Relaxed crystal structures

Ba2AuO4 (I4/mmm), relaxed in r2SCAN:
{"group": "I4/mmm", "cell": {"a": 4.196, "c": 13.027}, "sites": [["Ba", "4e", 0, 0, 0.3573], ["Au", "2a", 0, 0, 0], ["O", "4c", 0, 0.5, 0], ["O", "4e", 0, 0, 0.157]]}

Ba2HgO4 (I4/mmm), relaxed in r2SCAN:
{"group": "I4/mmm", "cell": {"a": 4.31, "c": 12.974}, "sites": [["Ba", "4e", 0, 0, 0.3586], ["Hg", "2a", 0, 0, 0], ["O", "4c", 0, 0.5, 0], ["O", "4e", 0, 0, 0.1609]]}

La2AlO4 (I4/mmm), relaxed in r2SCAN:
{"group": "I4/mmm", "cell": {"a": 3.763, "c": 12.607}, "sites": [["La", "4e", 0, 0, 0.3516], ["Al", "2a", 0, 0, 0], ["O", "4c", 0, 0.5, 0], ["O", "4e", 0, 0, 0.1567]]}

TlBa2O4 (I4/mmm), relaxed in r2SCAN:
{"group": "I4/mmm", "cell": {"a": 4.33, "c": 13.286}, "sites": [["Ba", "4e", 0, 0, 0.3572], ["Tl", "2a", 0, 0, 0], ["O", "4c", 0, 0.5, 0], ["O", "4e", 0, 0, 0.166]]}

Ra2AuO4 (I4/mmm), relaxed in r2SCAN:
{"group": "I4/mmm", "cell": {"a": 4.257, "c": 13.455}, "sites": [["Ra", "4e", 0, 0, 0.3572], ["Au", "2a", 0, 0, 0], ["O", "4c", 0, 0.5, 0], ["O", "4e", 0, 0, 0.1526]]}

Ba2SbO4 (I4/mmm), relaxed in PBEsol:
{"group": "I4/mmm", "cell": {"a": 4.224, "c": 13.295}, "sites": [["Ba", "4e", 0, 0, 0.3535], ["Sb", "2a", 0, 0, 0], ["O", "4c", 0, 0.5, 0], ["O", "4e", 0, 0, 0.162]]}

Ba2AgO4 (I4/mmm), relaxed in r2SCANh:
{"group": "I4/mmm", "cell": {"a": 4.15, "c": 13.02}, "sites": [["Ba", "4e", 0, 0, 0.3579], ["Ag", "2a", 0, 0, 0], ["O", "4c", 0, 0.5, 0], ["O", "4e", 0, 0, 0.156]]}
